Relaxed surfaces of Cd5OS4 (I-4)

Miller indices refer to the conventional cell with roughly a = 8.9 Å, c = 5.6 Å. A slab's termination, or an adsorbate's site, needn't be the most stable one. Unless it was free, the lattice is the bulk crystal's, which may come from another functional.

A (120) slab (30 Cd, 6 O and 24 S atoms), relaxed in r2SCAN+rVV10:
60
Lattice="5.6464 0 0 0 19.933 0 0 0 24.7006" pbc="T T F"
S 2.728 2.028 7.041
S 2.776 6.065 6.97
S 2.832 17.764 7.025
S 2.781 14.024 7.065
Cd 4.01 4.037 7.623
Cd 3.908 19.892 7.571
O 2.93 9.979 7.701
Cd 3.726 11.895 7.735
Cd 3.83 8.103 7.8
Cd 4.185 15.884 7.885
Cd 1.503 5.968 9.139
Cd 1.387 17.732 9.09
Cd 1.395 14.16 9.175
Cd 1.673 1.943 9.327
Cd 1.534 10.003 9.329
S 0.052 12.028 9.302
S 0.077 19.894 9.271
S 0.064 3.908 9.416
O 0.1 15.946 9.353
S 0.049 7.991 9.453
O 2.871 1.986 11.215
S 2.931 14.051 11.234
S 2.909 17.895 11.15
Cd 4.135 0.174 11.255
S 2.848 5.983 11.32
Cd 4.594 15.983 11.255
Cd 4.113 3.801 11.413
Cd 4.358 11.974 11.45
S 2.893 9.916 11.493
Cd 4.446 7.928 11.674
Cd 1.623 2.039 13.026
S 0.069 0.051 13.208
Cd 1.29 6.165 13.288
Cd 1.535 17.925 13.251
S 0.025 3.984 13.38
Cd 1.312 9.792 13.446
Cd 1.77 13.917 13.445
O 0.048 7.981 13.486
S 0.107 15.849 13.467
S 0.086 12.004 13.55
S 2.872 1.975 15.248
S 2.887 6.058 15.285
O 2.923 13.954 15.348
Cd 4.496 8.024 15.373
S 2.901 10.006 15.43
S 2.876 17.871 15.399
Cd 4.357 19.897 15.372
Cd 4.218 15.739 15.526
Cd 4.326 3.998 15.562
Cd 4.21 12.167 15.61
Cd 1.362 14.016 16.816
Cd 1.007 1.864 16.901
Cd 0.903 18.005 16.965
O 0.107 19.92 17
Cd 1.187 5.93 17.078
Cd 1.085 10.008 17.129
S 5.604 15.876 17.636
S 5.599 3.902 17.731
S 5.551 7.938 17.66
S 0.009 12.135 17.676

A (312) slab (30 Cd, 6 O and 24 S atoms), relaxed in r2SCAN+rVV10 with the first 20 atoms held:
60
Lattice="6.9067 0 0 2.2906 16.2834 0 0 0 24.781" pbc="T T F"
Cd 2.214 3.942 11.18
S 4.638 3.312 11.349
S 6.843 9.775 11.337
Cd 2.529 13.756 11.33
Cd 4.607 0.809 11.38
S 2.269 6.449 11.41
Cd 4.556 10.826 11.402
O 4.599 13.022 11.38
S 2.354 16.268 11.422
Cd 6.805 7.28 11.607
Cd 5.659 13.714 13.174
S 1.091 3.264 13.331
Cd 3.683 7.245 13.324
S 8.082 13.084 13.344
Cd 5.71 4.315 13.397
O 5.753 6.511 13.374
S 3.508 9.758 13.417
Cd 8.052 10.582 13.374
S 5.714 16.221 13.405
Cd 1.052 0.769 13.601
S 0.174 0.222 7.074
S 4.594 3.305 7.146
S 2.29 6.496 7.097
S 4.814 13.113 7.17
O 6.852 9.695 7.571
Cd 4.819 0.924 7.666
Cd 5.059 10.746 7.66
Cd 2.641 14.143 7.674
Cd 7.156 7.642 7.769
Cd 2.405 4.16 7.888
Cd 5.914 3.937 9.2
Cd 3.377 7.238 9.247
Cd 8.025 10.515 9.167
Cd 1.051 1.049 9.306
S 3.485 9.771 9.33
S 8.062 13.031 9.335
O 1.119 3.253 9.375
S 5.761 6.444 9.448
S 5.637 16.244 9.385
Cd 5.606 13.707 9.512
S 2.263 6.479 15.313
Cd 6.737 7.21 15.255
S 4.611 3.221 15.384
S 4.532 13.053 15.35
O 9.173 16.275 15.378
Cd 4.773 0.687 15.467
Cd 2.208 3.969 15.541
S 6.915 9.743 15.468
Cd 2.207 14.067 15.479
Cd 4.565 10.556 15.608
Cd 1.291 0.835 16.875
Cd 3.62 7.688 17.011
Cd 6.065 14.005 17.03
Cd 5.97 4.313 17.146
Cd 1.601 10.85 17.051
O 3.366 9.751 17.187
S 3.527 0.085 17.588
S 5.794 6.706 17.566
S 1.151 3.163 17.674
S 8.271 13.187 17.702

A (100) slab (15 Cd, 3 O and 12 S atoms), relaxed in r2SCAN+rVV10:
30
Lattice="5.6464 0 0 0 8.9143 0 0 0 28.9354" pbc="T T F"
S 3.042 1.046 7.861
Cd 1.409 8.312 8.174
S 5.466 6.738 8.84
Cd 1.965 2.591 9.473
Cd 4.269 8.754 9.851
O 2.732 4.364 10.198
Cd 1.451 5.973 10.703
S 5.596 1.791 10.774
Cd 4.115 3.715 11.686
S 2.706 7.999 11.681
S 5.628 5.418 12.684
Cd 1.129 0.781 12.805
S 2.801 2.525 13.543
Cd 4.275 7.341 13.58
O 5.561 0 14.468
Cd 1.479 4.457 14.468
Cd 4.275 1.574 15.355
S 2.801 6.39 15.393
Cd 1.129 8.134 16.13
S 5.628 3.496 16.251
Cd 4.115 5.2 17.249
S 2.706 0.915 17.254
Cd 1.451 2.941 18.233
S 5.596 7.123 18.161
O 2.732 4.551 18.737
Cd 4.269 0.16 19.084
Cd 1.965 6.323 19.463
S 5.466 2.176 20.095
Cd 1.409 0.603 20.761
S 3.042 7.868 21.074

A (130) slab (40 Cd, 8 O and 32 S atoms), relaxed in r2SCAN+rVV10 with the first 30 atoms held:
80
Lattice="11.2929 0 0 2.8232 14.0948 0 0 0 25.6558" pbc="T T F"
Cd 7.235 13.865 10.794
Cd 12.881 13.865 10.794
S 2.823 1.689 11.173
S 8.47 1.689 11.173
Cd 4.058 3.836 11.581
Cd 9.704 3.836 11.581
O 2.823 5.638 11.811
O 8.47 5.638 11.811
Cd 4.058 7.44 12.041
Cd 9.704 7.44 12.041
S 2.823 9.586 12.449
S 8.47 9.586 12.449
Cd 4.412 11.506 12.828
Cd 10.058 11.506 12.828
S 2.823 13.457 12.94
S 8.47 13.457 12.94
Cd 1.412 1.409 13.22
Cd 7.058 1.409 13.22
S 5.646 3.457 13.5
S 11.293 3.457 13.5
Cd 1.588 5.408 13.613
Cd 7.235 5.408 13.613
S 5.646 7.327 13.992
S 11.293 7.327 13.992
Cd 6.881 9.474 14.4
Cd 12.528 9.474 14.4
O 5.646 11.276 14.63
O 11.293 11.276 14.63
Cd 6.881 13.078 14.86
Cd 12.528 13.078 14.86
S 2.074 1.715 6.924
S 8.58 1.879 6.974
Cd 10.88 1.145 7.176
S 2.602 6.011 7.635
S 8.195 6.124 7.692
Cd 3.425 3.68 7.803
Cd 9.405 4.04 7.845
S 2.737 10.091 8.061
S 8.325 10.13 8.076
Cd 3.931 7.937 8.375
Cd 9.549 8.029 8.436
Cd 7.01 1.611 9.04
Cd 3.811 12.076 8.992
Cd 9.428 12.077 9.029
O 2.849 13.996 9.013
O 8.614 13.983 9.183
Cd 1.329 1.684 9.321
S 5.474 3.694 9.383
S 11.238 3.845 9.561
Cd 7.128 5.631 9.949
Cd 1.588 5.76 9.938
S 5.676 7.728 10.131
S 11.332 7.769 10.126
Cd 7.118 9.827 10.278
Cd 12.792 9.838 10.257
S 5.66 11.87 10.645
S 11.343 11.85 10.651
S 2.737 1.082 15.329
S 8.383 1.08 15.329
Cd 9.707 3.2 15.547
Cd 4.186 3.123 15.591
S 2.791 5.179 15.807
S 8.324 5.252 15.947
Cd 4.402 7.295 16.048
Cd 4.117 11.225 16.136
Cd 9.685 11.185 16.095
Cd 9.973 7.278 16.228
S 2.731 9.167 16.446
S 8.351 9.158 16.46
Cd 0.664 0.948 16.775
Cd 6.358 1.05 16.86
S 8.229 12.927 17.048
O 11.141 2.812 17.121
S 13.842 12.84 17.068
O 5.601 2.952 17.198
Cd 12.05 4.637 17.284
Cd 6.23 4.934 17.432
Cd 2.499 7.17 18.246
S 11.396 6.73 18.356
S 4.988 6.837 18.459

A (130) slab (40 Cd, 8 O and 32 S atoms), relaxed in r2SCAN+rVV10:
80
Lattice="5.6464 0 0 0 28.1895 0 0 0 25.6558" pbc="T T F"
S 5.593 0.522 7.213
S 2.975 14.348 7.164
S 5.593 4.618 7.564
S 2.59 18.576 7.642
Cd 3.835 16.432 7.914
Cd 1.695 27.332 7.911
Cd 1.182 2.597 7.997
Cd 1.063 6.553 8.63
S 5.478 12.48 8.604
O 0.156 8.398 8.714
Cd 3.691 20.363 8.785
Cd 0.881 10.362 8.929
O 2.771 22.287 8.99
Cd 1.584 14.218 9.17
S 3.215 26.246 9.321
Cd 4.651 0.176 9.616
Cd 4.023 23.761 9.556
S 2.931 2.056 9.686
Cd 4.38 4.184 9.744
S 5.609 16.177 9.703
Cd 1.337 18.237 9.813
S 2.962 6.174 10.207
Cd 4.371 8.291 10.297
S 5.531 20.25 10.449
S 2.887 10.258 10.492
Cd 4.131 12.541 10.664
Cd 1.541 22.054 10.775
S 0.206 24.251 11.036
O 2.764 14.153 11.181
Cd 1.48 26.402 11.329
O 0.193 -0.001 11.428
Cd 3.999 15.93 11.637
Cd 1.443 1.788 11.785
S 0.137 3.933 11.879
S 2.695 18.069 11.983
Cd 1.749 5.868 12.406
S 0.166 7.821 12.409
Cd 1.529 9.982 12.551
S 5.638 11.947 12.737
Cd 4.347 19.845 12.719
Cd 1.523 13.983 12.937
S 2.815 21.881 12.919
Cd 4.352 23.846 13.105
S 2.989 26.006 13.247
Cd 4.573 27.96 13.25
S 5.518 15.758 13.673
S 2.96 1.705 13.777
Cd 4.266 3.849 13.871
Cd 1.176 17.897 14.018
O 3.016 5.639 14.227
Cd 4.303 7.426 14.326
O 5.588 19.675 14.475
S 3.03 9.577 14.62
Cd 4.365 11.773 14.881
Cd 1.308 21.286 14.992
S 2.708 13.577 15.206
S 0.064 23.569 15.163
Cd 1.548 25.536 15.359
S 0.139 27.653 15.449
Cd 4.161 15.59 15.842
Cd 1.557 1.453 15.912
S 0.108 3.582 15.97
Cd 1.828 5.462 16.04
S 2.785 17.651 15.952
Cd 1.2 10.066 16.1
S 0.391 7.581 16.334
Cd 4.407 19.609 16.486
O 5.594 11.54 16.666
Cd 3.704 23.465 16.727
Cd 0.868 13.465 16.871
O 2.979 25.429 16.941
Cd 3.886 27.274 17.026
S 2.655 21.347 17.052
Cd 4.005 3.041 17.659
Cd 4.519 6.495 17.744
Cd 1.012 17.396 17.741
S 5.414 15.252 18.014
S 2.77 1.02 18.092
S 2.77 5.116 18.443
S 0.152 19.48 18.492

A (110) slab (20 Cd, 4 O and 16 S atoms), relaxed in r2SCAN+rVV10 with the first 14 atoms held:
40
Lattice="6.9067 0 0 2.2906 10.3063 0 0 0 26.9867" pbc="T T F"
Cd 3.539 3.325 11.607
Cd 8.137 8.479 11.607
S 1.115 3.593 12.202
S 5.714 8.746 12.202
Cd 6.95 1.372 12.721
Cd 4.642 6.525 12.721
S 4.662 2.088 13.493
S 2.354 7.241 13.493
Cd 3.453 0 14.159
Cd 1.145 5.153 14.159
S 1.091 0.488 14.824
S 5.689 5.642 14.824
Cd 4.7 3.458 15.596
Cd 2.392 8.611 15.596
S 8.858 10.121 7.379
Cd 1.244 1.743 8.107
S 6.312 3.368 8.306
S 4.943 8.254 8.282
Cd 7.415 8.348 8.263
Cd 5.526 1.081 9.296
Cd 4.01 6.363 9.477
S 3.129 1.603 9.714
S 1.517 6.644 9.794
Cd 6.823 4.694 10.304
Cd 4.217 9.702 10.294
O 6.808 0.052 10.965
O 4.725 5.103 11.056
S 6.896 9.296 16.213
S 2.371 4.495 16.276
Cd 1.496 2.121 16.593
Cd 5.345 7.275 16.811
O 6.181 2.644 17.024
O 3.421 8.109 17.451
Cd 7.036 4.439 17.773
Cd 5.153 0.919 18.004
Cd 8.415 7.789 18.599
Cd 3.902 9.91 18.642
S 2.843 1.669 18.657
S 6.44 6.4 18.971
S 8.624 9.94 19.805

A (110) slab (20 Cd, 4 O and 16 S atoms), relaxed in r2SCAN+rVV10:
40
Lattice="5.6464 0 0 0 12.6067 0 0 0 26.9867" pbc="T T F"
S 2.303 0.687 7.597
S 5.552 7.204 7.616
Cd 1.388 8.966 8.013
S 5.405 3.662 8.827
Cd 4.186 0.126 8.863
Cd 1.266 5.554 9.034
S 3.135 10.089 9.096
Cd 1.308 1.813 9.526
Cd 4.182 7.837 9.706
O 2.843 6.214 10.345
O 5.64 0.076 10.376
Cd 1.328 11.006 10.737
Cd 4.133 4.42 10.833
S 0.159 8.795 11.428
S 2.772 2.436 11.539
Cd 1.725 6.922 12.136
Cd 4.49 0.66 12.162
S 0.083 5.081 12.737
S 2.877 11.377 12.72
Cd 4.34 9.439 13.393
Cd 1.517 3.167 13.594
S 2.907 7.526 14.25
S 0.054 1.23 14.266
Cd 1.667 11.946 14.825
Cd 4.549 5.685 14.851
S 5.595 10.171 15.448
S 2.982 3.812 15.559
Cd 4.151 1.601 16.249
Cd 1.31 8.186 16.154
O 0.019 6.393 16.642
O 2.817 12.53 16.611
Cd 1.359 4.769 17.281
Cd 4.131 10.794 17.461
S 0.312 2.517 17.891
Cd 4.089 7.053 17.952
Cd 1.363 12.481 18.124
S 2.581 8.945 18.159
Cd 4.211 3.641 18.973
S 2.729 5.403 19.37
S 5.126 11.92 19.39

A (312) slab (45 Cd, 9 O and 36 S atoms), relaxed in r2SCAN+rVV10 with the first 30 atoms held:
90
Lattice="6.9067 0 0 2.2906 16.2834 0 0 0 30.7654" pbc="T T F"
Cd 5.659 13.714 13.174
S 1.091 3.264 13.331
Cd 3.683 7.245 13.324
S 8.082 13.084 13.344
Cd 5.71 4.315 13.397
O 5.753 6.511 13.374
S 3.508 9.758 13.417
Cd 8.052 10.582 13.374
S 5.714 16.221 13.405
Cd 1.052 0.769 13.601
Cd 6.813 7.203 15.169
Cd 4.837 0.734 15.319
S 2.33 6.573 15.339
S 4.535 13.037 15.326
O 0 0 15.369
S 4.662 3.247 15.412
Cd 2.299 4.071 15.369
S 6.868 9.71 15.4
Cd 2.248 14.088 15.392
Cd 4.497 10.542 15.596
Cd 1.06 0.692 17.164
S 3.484 0.062 17.333
S 5.689 6.526 17.321
Cd 8.282 10.507 17.314
S 1.115 3.199 17.394
Cd 3.402 7.577 17.387
O 3.445 9.773 17.364
S 8.107 13.019 17.407
Cd 5.744 13.843 17.364
Cd 5.651 4.031 17.591
S 0.215 0.233 7.017
S 2.312 6.517 7.048
S 4.628 3.313 7.094
S 4.869 13.146 7.141
O 6.886 9.727 7.549
Cd 5.093 10.783 7.646
Cd 4.872 0.939 7.658
Cd 7.192 7.676 7.746
Cd 2.691 14.162 7.657
Cd 2.458 4.189 7.861
Cd 5.956 3.963 9.133
Cd 8.062 10.56 9.134
Cd 1.122 1.077 9.225
Cd 3.409 7.258 9.191
O 1.155 3.281 9.334
S 3.515 9.787 9.302
S 8.118 13.067 9.331
S 5.788 6.467 9.414
S 5.698 16.276 9.39
Cd 5.658 13.736 9.486
Cd 2.192 3.949 11.18
S 0.116 0.037 11.347
S 4.656 3.351 11.277
S 2.283 6.48 11.347
S 6.883 9.807 11.305
O 4.64 13.025 11.328
Cd 4.64 0.848 11.421
Cd 4.57 10.813 11.387
Cd 2.567 13.79 11.353
Cd 6.794 7.29 11.593
Cd 4.537 10.506 19.127
Cd 2.523 3.954 19.341
S 6.897 0.038 19.397
Cd 4.591 1.078 19.365
O 4.623 3.285 19.411
S 2.39 6.488 19.408
Cd 6.927 7.327 19.356
S 6.972 9.856 19.396
S 4.602 13.014 19.468
Cd 2.18 13.81 19.574
Cd 5.612 3.974 21.284
S 3.426 9.826 21.325
S 3.517 0.003 21.391
S 1.137 3.239 21.354
O 8.069 13.048 21.396
S 5.79 6.507 21.453
Cd 8.015 10.84 21.519
Cd 5.969 13.756 21.524
Cd 1.117 0.732 21.607
Cd 3.439 7.333 21.587
Cd 2.493 13.889 22.877
Cd 2.519 4.466 23.024
Cd 7.384 7.612 23.039
Cd 4.953 10.761 23.016
Cd 4.874 1.081 23.164
O 2.251 6.527 23.175
S 4.68 3.472 23.598
S 4.71 13.118 23.621
S 7.149 9.94 23.724
S 2.332 16.202 23.722

A (120) slab (45 Cd, 9 O and 36 S atoms), relaxed in r2SCAN+rVV10 with the first 30 atoms held:
90
Lattice="5.6464 0 0 0 19.933 0 0 0 30.6805" pbc="T T F"
Cd 1.588 2.02 13.17
S 0 0.073 13.335
S 0 3.974 13.274
O 0 7.973 13.347
Cd 1.235 9.789 13.32
Cd 1.412 17.94 13.347
Cd 1.235 6.157 13.374
S 0 11.972 13.42
S 0 15.873 13.359
Cd 1.588 13.926 13.524
Cd 4.412 8 15.163
Cd 4.235 3.987 15.34
S 2.823 6.053 15.328
S 2.823 9.954 15.267
O 2.823 13.953 15.34
Cd 4.058 15.769 15.313
S 2.823 1.92 15.353
Cd 4.058 12.137 15.367
S 2.823 17.952 15.414
Cd 4.412 19.906 15.517
Cd 1.588 13.98 17.157
O 0 0 17.334
Cd 1.235 1.816 17.306
S 0 7.9 17.346
Cd 1.412 9.967 17.334
S 0 12.033 17.321
S 0 15.934 17.26
S 0 3.999 17.407
Cd 1.235 18.117 17.361
Cd 1.588 5.953 17.511
S 2.677 6.048 6.937
S 2.675 14.048 7.034
S 2.622 2.007 7.117
S 2.743 17.8 7.07
Cd 3.918 4.032 7.597
O 2.83 9.992 7.586
Cd 3.632 11.904 7.641
Cd 3.725 8.115 7.697
Cd 3.843 19.903 7.669
Cd 4.106 15.889 7.835
Cd 1.439 5.969 9.132
Cd 1.306 17.746 9.142
Cd 1.441 10.024 9.229
S 5.602 12.048 9.209
Cd 1.317 14.175 9.168
S 5.618 7.998 9.323
O 0.007 15.956 9.318
Cd 1.587 1.943 9.418
S 5.629 3.917 9.379
S 5.633 19.899 9.39
Cd 4.444 15.988 11.173
S 2.79 17.921 11.224
O 2.785 1.982 11.305
S 2.753 5.986 11.334
Cd 4.234 12.001 11.335
S 2.784 14.061 11.27
Cd 4.047 0.173 11.376
Cd 4.02 3.808 11.352
S 2.825 9.906 11.371
Cd 4.391 7.913 11.538
Cd 4.391 0.06 19.143
S 2.753 1.987 19.346
Cd 4.02 4.165 19.328
Cd 4.047 7.8 19.305
Cd 4.234 15.905 19.345
S 2.825 18 19.309
O 2.785 5.991 19.376
S 2.784 13.845 19.411
S 2.79 9.985 19.457
Cd 4.444 11.918 19.507
S 5.629 4.056 21.301
Cd 1.587 6.03 21.262
S 5.633 8.007 21.291
O 0.007 11.95 21.363
S 5.618 19.908 21.358
Cd 1.439 2.004 21.549
Cd 1.306 10.161 21.539
Cd 1.317 13.731 21.513
S 5.602 15.858 21.472
Cd 1.441 17.883 21.452
Cd 4.106 12.017 22.846
Cd 3.843 8.003 23.011
Cd 3.632 16.002 23.039
Cd 3.725 19.791 22.983
Cd 3.918 3.941 23.084
O 2.83 17.914 23.095
S 2.622 5.966 23.564
S 2.743 10.106 23.61
S 2.675 13.858 23.647
S 2.677 1.925 23.744
